Relaxed structures: P6/mmm TaB2(10-11) on P6322 CaTa4O11(10-12)

8 cells of TaB2(10-11) on 1 of CaTa4O11(10-12), with [01-1-1] along [1-210]; the film is strained by +0.4% and −3.9% in the plane and +0.4% along its normal. The learned potential PET-MAD placed the film on the substrate, for up to three pairs of terminations. DFT then relaxed up to 6 Å on each side of the interface, with the rest of the substrate held and the rest of the film rigid, and the same atoms of each slab alone.

The interface (96 B, 10 Ca, 110 O and 88 Ta atoms), relaxed in r2SCAN+rVV10:
304
Lattice="6.2024 0 0 0 16.3126 0 0 0 46.08" pbc="T T F"
O 3.516 1.743 7.03
O 2.388 9.675 7.181
O 5.702 9.677 7.164
O 0.894 11.97 7.176
O 0.604 1.576 7.252
O 2.381 3.977 7.515
O 1.583 6.738 7.455
O 1.928 14.846 7.582
Ta 5.046 0.982 7.71
Ta 4.06 9.016 7.688
O 4.284 7.166 7.85
O 4.721 15.504 7.991
Ta 2.886 5.687 8.112
Ca 6.179 13.731 8.143
Ta 0.974 10.565 8.248
Ta 2.033 2.237 8.383
O 4.725 4.848 8.814
O 3.994 13.25 9.079
Ta 2.896 14.903 9.081
O 2.449 0.59 9.325
Ca 0.071 6.828 9.3
O 4.057 9.754 9.306
O 5.035 1.662 9.354
O 6.005 11.686 9.549
O 0.775 3.159 9.591
O 2.207 11.355 9.635
O 2.138 5.796 9.813
O 1.393 14.003 9.932
O 3.098 3.086 10.019
O 0.515 9.088 9.959
Ta 5.05 3.528 10.146
Ta 4.119 11.598 10.172
O 0.016 4.862 11.034
O 3.631 15.093 11.146
Ta 1.983 4.362 11.218
Ta 1.06 12.549 11.194
O 3.882 4.76 11.615
O 5.597 7.312 11.571
O 4.656 10.334 11.577
O 3.064 12.353 11.63
O 5.41 12.976 11.589
O 5.121 2.338 11.735
Ca 3.156 0.916 11.931
Ta 0.02 9.185 11.857
O 1 10.888 12.158
O 1.594 2.924 12.378
O 1.565 5.7 12.641
Ta 5.332 5.7 12.641
O 1.536 13.857 12.641
Ta 3.971 13.857 12.641
O 1.594 8.476 12.903
O 1 0.513 13.123
Ta 0 2.212 13.314
Ca 3.101 10.368 13.314
O 3.869 6.576 13.642
O 5.434 14.733 13.642
O 5.609 4.066 13.682
O 5.202 9.153 13.676
O 3.101 15.358 13.706
O 4.609 1.19 13.897
Ta 1.986 6.973 14.095
O 3.694 12.607 14.123
Ta 1.115 15.129 14.095
O 0 6.558 14.27
O 3.101 8.381 15.054
O 0.593 2.331 15.2
Ta 5.087 7.965 15.229
Ta 4.217 16.122 15.229
O 1.508 13.749 15.427
O 2.101 5.785 15.647
O 2.508 10.873 15.641
O 0 15.893 15.617
O 2.333 0.206 15.682
O 0.768 8.362 15.682
Ca 0 4.57 16.009
Ta 3.101 12.726 16.009
O 4.102 14.425 16.2
O 4.695 6.462 16.421
Ta 0.87 1.081 16.683
O 4.637 1.081 16.683
Ta 2.231 9.238 16.683
O 4.667 9.238 16.683
O 4.695 12.014 16.945
O 4.102 4.05 17.166
Ta 3.101 5.749 17.357
Ca 0 13.906 17.357
O 2.333 1.957 17.684
O 0 2.583 17.748
O 2.508 7.603 17.724
O 0.768 10.114 17.684
O 2.101 12.691 17.718
O 1.508 4.727 17.939
Ta 4.217 2.354 18.137
Ta 5.087 10.51 18.137
O 0.593 16.145 18.165
O 3.101 10.095 18.312
O 0 11.918 19.096
O 3.694 5.868 19.243
Ta 1.115 3.347 19.271
Ta 1.986 11.503 19.271
O 4.609 0.973 19.469
O 3.101 3.118 19.659
O 5.434 3.743 19.724
O 5.202 9.322 19.689
O 3.869 11.899 19.724
O 5.609 14.41 19.683
Ca 3.101 8.107 20.051
Ta 0 16.264 20.051
O 1 1.65 20.242
O 1.594 9.999 20.463
O 1.536 4.619 20.725
Ta 3.971 4.619 20.725
O 1.565 12.775 20.725
Ta 5.332 12.775 20.725
O 1.594 15.551 20.987
O 0.958 7.632 21.157
Ca 3.14 1.207 21.389
Ta 6.17 9.328 21.41
O 3.102 6.149 21.711
O 5.421 5.563 21.78
O 5.592 11.164 21.762
O 3.899 13.668 21.766
O 5.239 16.193 21.767
O 4.589 8.301 21.993
Ta 1.122 5.978 22.146
O 3.67 3.436 22.196
Ta 1.969 14.083 22.184
O 0.037 13.547 22.371
O 3.118 15.459 23.089
Ta 4.224 6.839 23.241
Ta 5.077 14.92 23.25
O 1.49 4.539 23.41
O 0.396 9.467 23.356
O 2.282 7.318 23.531
O 2.66 1.643 23.696
O 0.823 15.314 23.702
O 0.006 6.729 23.785
O 2.203 12.729 23.75
Ta 2.975 3.549 24.194
O 4.042 5.207 24.29
Ca 0.164 11.696 24.254
O 4.753 13.395 24.496
Ta 2.257 0.046 24.731
O 4.687 16.184 24.69
Ta 1.05 8.265 24.771
O 4.358 7.893 24.878
O 4.827 2.945 25.058
O 2.375 9.585 25.093
Ca 0.088 4.817 25.201
O 0.707 0.879 25.496
Ta 3.054 12.915 25.465
O 1.927 3.537 25.701
O 2.726 14.761 25.651
Ta 5.12 1.297 25.851
O 1.668 7.145 26.202
Ta 3.957 9.175 26.184
O 6.007 9.312 26.173
O 3.987 11.224 26.182
O 3.179 0.979 26.304
O 1.354 12.632 26.252
B 4.56 7.451 27.974
B 2.293 9.507 28.026
B 3.842 13.589 28.01
B 5.421 1.333 28.081
B 3.053 3.391 28.068
B 0.662 5.376 28.076
B 1.484 15.586 28.087
Ta 2.218 7.181 28.172
B 6.148 11.526 28.157
Ta 6.135 9.229 28.313
Ta 1.489 13.245 28.308
Ta 3.044 1.045 28.363
Ta 0.756 3.092 28.449
B 2.265 4.851 28.408
Ta 3.862 11.263 28.362
B 5.395 13.005 28.403
B 0.769 0.739 28.526
B 4.603 2.816 28.473
Ta 4.58 5.114 28.478
B 6.117 6.866 28.477
B 1.498 10.94 28.523
B 3.051 15.026 28.492
Ta 5.4 15.3 28.491
B 3.819 8.912 28.614
B 2.958 5.666 30.05
B 0.668 7.696 30.022
B 1.462 1.56 30.094
B 5.316 3.599 30.092
B 4.567 9.734 30.067
B 2.231 11.764 30.062
B 6.108 13.786 30.086
B 3.758 15.84 30.084
Ta 5.314 1.276 30.427
Ta 4.523 7.4 30.409
Ta 2.229 9.418 30.413
Ta 3.761 13.495 30.428
Ta 2.988 3.304 30.47
Ta 0.649 5.347 30.467
Ta 6.095 11.453 30.489
Ta 1.44 15.534 30.484
B 2.197 7.089 30.725
B 2.988 0.965 30.789
B 0.66 3.01 30.78
B 4.519 5.054 30.77
B 6.097 9.122 30.765
B 3.766 11.171 30.777
B 1.44 13.197 30.758
B 5.307 15.237 30.78
B 3.723 1.795 32.174
B 1.389 3.837 32.177
B 5.264 5.885 32.165
B 2.939 7.914 32.154
B 0.619 9.948 32.169
B 4.491 11.992 32.176
B 2.173 14.021 32.173
B 6.038 16.073 32.172
Ta 1.378 1.493 32.546
Ta 5.261 3.541 32.533
Ta 2.932 5.577 32.532
Ta 0.602 7.614 32.517
Ta 4.482 9.651 32.532
Ta 2.159 11.681 32.535
Ta 6.031 13.726 32.537
Ta 3.711 15.763 32.543
B 5.254 1.196 32.88
B 2.928 3.235 32.88
B 0.602 5.274 32.88
B 4.478 7.313 32.88
B 2.153 9.352 32.88
B 6.029 11.391 32.88
B 3.703 13.43 32.88
B 1.377 15.469 32.88
B 5.964 1.997 34.271
B 3.638 4.036 34.271
B 1.312 6.075 34.271
B 5.189 8.114 34.271
B 2.863 10.153 34.271
B 0.537 12.192 34.271
B 4.413 14.231 34.271
B 2.087 16.27 34.271
Ta 3.629 1.695 34.62
Ta 1.303 3.734 34.62
Ta 5.18 5.773 34.62
Ta 2.854 7.812 34.62
Ta 0.528 9.851 34.62
Ta 4.404 11.89 34.62
Ta 2.078 13.929 34.62
Ta 5.955 15.968 34.62
B 1.294 1.391 34.962
B 5.17 3.431 34.962
B 2.844 5.47 34.962
B 0.518 7.509 34.962
B 4.395 9.548 34.962
B 2.069 11.587 34.962
B 5.945 13.626 34.962
B 3.619 15.665 34.962
B 4.356 0.182 36.357
B 2.03 2.221 36.357
B 5.907 4.26 36.357
B 3.581 6.299 36.357
B 1.255 8.338 36.357
B 5.131 10.377 36.357
B 2.806 12.416 36.357
B 0.48 14.455 36.357
Ta 5.897 1.92 36.681
Ta 3.571 3.959 36.681
Ta 1.245 5.998 36.681
Ta 5.121 8.037 36.681
Ta 2.796 10.076 36.681
Ta 0.47 12.115 36.681
Ta 4.346 14.154 36.681
Ta 2.02 16.193 36.681
B 3.578 1.633 37.035
B 1.252 3.672 37.035
B 5.129 5.712 37.035
B 2.803 7.751 37.035
B 0.477 9.79 37.035
B 4.353 11.829 37.035
B 2.027 13.868 37.035
B 5.904 15.907 37.035
Ta 4.289 0.103 38.666
Ta 1.963 2.142 38.666
Ta 5.839 4.181 38.666
Ta 3.514 6.22 38.666
Ta 1.188 8.259 38.666
Ta 5.064 10.298 38.666
Ta 2.738 12.337 38.666
Ta 0.412 14.376 38.666
B 0.399 0.38 38.879
B 4.276 2.419 38.879
B 1.95 4.458 38.879
B 5.827 6.497 38.879
B 3.501 8.536 38.879
B 1.175 10.575 38.879
B 5.051 12.614 38.879
B 2.725 14.653 38.879
B 5.859 1.875 39.108
B 3.533 3.914 39.108
B 1.207 5.953 39.108
B 5.084 7.992 39.108
B 2.758 10.032 39.108
B 0.432 12.071 39.108
B 4.308 14.11 39.108
B 1.982 16.149 39.108

The strained slab of P6/mmm TaB2(10-11) alone (96 B and 48 Ta atoms), relaxed in r2SCAN+rVV10:
144
Lattice="6.2024 0 0 0 16.3126 0 0 0 25.6" pbc="T T F"
B 5.357 1.31 7.241
B 3.031 3.349 7.241
B 0.705 5.388 7.241
B 4.582 7.427 7.241
B 2.256 9.466 7.241
B 6.132 11.505 7.241
B 3.806 13.544 7.241
B 1.48 15.584 7.241
B 0.724 0.75 7.483
B 4.601 2.789 7.481
B 2.275 4.828 7.478
B 6.151 6.867 7.481
B 3.826 8.906 7.481
B 1.5 10.945 7.481
B 5.376 12.984 7.48
B 3.05 15.023 7.479
Ta 3.041 1.033 7.682
Ta 0.715 3.073 7.681
Ta 4.591 5.112 7.681
Ta 2.266 7.15 7.682
Ta 6.142 9.19 7.682
Ta 3.816 11.229 7.682
Ta 1.49 13.268 7.681
Ta 5.367 15.307 7.682
B 1.441 1.561 9.326
B 5.318 3.6 9.326
B 2.992 5.639 9.326
B 0.666 7.678 9.326
B 4.543 9.717 9.326
B 2.217 11.757 9.326
B 6.093 13.796 9.326
B 3.767 15.835 9.326
Ta 5.319 1.271 9.682
Ta 2.994 3.31 9.682
Ta 0.668 5.349 9.682
Ta 4.544 7.388 9.682
Ta 2.218 9.428 9.682
Ta 6.095 11.467 9.682
Ta 3.769 13.506 9.682
Ta 1.443 15.545 9.682
B 2.99 0.974 10.001
B 0.664 3.013 10.001
B 4.541 5.052 10.001
B 2.215 7.091 10.001
B 6.091 9.13 10.001
B 3.766 11.169 10.001
B 1.44 13.208 10.001
B 5.316 15.247 10.001
B 3.729 1.81 11.395
B 1.403 3.849 11.395
B 5.28 5.888 11.395
B 2.954 7.927 11.395
B 0.628 9.966 11.395
B 4.504 12.005 11.395
B 2.178 14.044 11.395
B 6.055 16.083 11.395
Ta 1.393 1.507 11.764
Ta 5.27 3.546 11.764
Ta 2.944 5.585 11.764
Ta 0.618 7.624 11.764
Ta 4.494 9.664 11.764
Ta 2.168 11.703 11.764
Ta 6.045 13.742 11.764
Ta 3.719 15.781 11.764
B 5.265 1.208 12.106
B 2.939 3.247 12.106
B 0.613 5.286 12.106
B 4.49 7.325 12.106
B 2.164 9.364 12.106
B 6.04 11.403 12.106
B 3.714 13.442 12.106
B 1.388 15.481 12.106
B 5.975 2.009 13.496
B 3.649 4.048 13.496
B 1.323 6.087 13.496
B 5.2 8.126 13.496
B 2.874 10.165 13.496
B 0.548 12.204 13.496
B 4.424 14.243 13.496
B 2.099 16.282 13.496
Ta 3.64 1.707 13.845
Ta 1.314 3.746 13.845
Ta 5.191 5.785 13.845
Ta 2.865 7.824 13.845
Ta 0.539 9.863 13.845
Ta 4.415 11.902 13.845
Ta 2.09 13.941 13.845
Ta 5.966 15.98 13.845
B 1.305 1.403 14.187
B 5.181 3.442 14.187
B 2.855 5.481 14.187
B 0.529 7.521 14.187
B 4.406 9.56 14.187
B 2.08 11.599 14.187
B 5.956 13.638 14.187
B 3.63 15.677 14.187
B 4.367 0.194 15.583
B 2.041 2.233 15.583
B 5.918 4.272 15.583
B 3.592 6.311 15.583
B 1.266 8.35 15.583
B 5.143 10.389 15.583
B 2.817 12.428 15.583
B 0.491 14.467 15.583
Ta 5.908 1.931 15.907
Ta 3.582 3.971 15.907
Ta 1.256 6.01 15.907
Ta 5.133 8.049 15.907
Ta 2.807 10.088 15.907
Ta 0.481 12.127 15.907
Ta 4.357 14.166 15.907
Ta 2.031 16.205 15.907
B 3.589 1.645 16.261
B 1.263 3.684 16.261
B 5.14 5.723 16.261
B 2.814 7.763 16.261
B 0.488 9.802 16.261
B 4.364 11.841 16.261
B 2.038 13.88 16.261
B 5.915 15.919 16.261
Ta 4.3 0.115 17.892
Ta 1.974 2.154 17.892
Ta 5.851 4.193 17.892
Ta 3.525 6.232 17.892
Ta 1.199 8.271 17.892
Ta 5.075 10.31 17.892
Ta 2.749 12.349 17.892
Ta 0.423 14.388 17.892
B 0.41 0.392 18.104
B 4.287 2.431 18.104
B 1.961 4.47 18.104
B 5.838 6.509 18.104
B 3.512 8.548 18.104
B 1.186 10.587 18.104
B 5.062 12.626 18.104
B 2.736 14.665 18.104
B 5.87 1.887 18.334
B 3.544 3.926 18.334
B 1.218 5.965 18.334
B 5.095 8.004 18.334
B 2.769 10.043 18.334
B 0.443 12.082 18.334
B 4.319 14.121 18.334
B 1.993 16.161 18.334
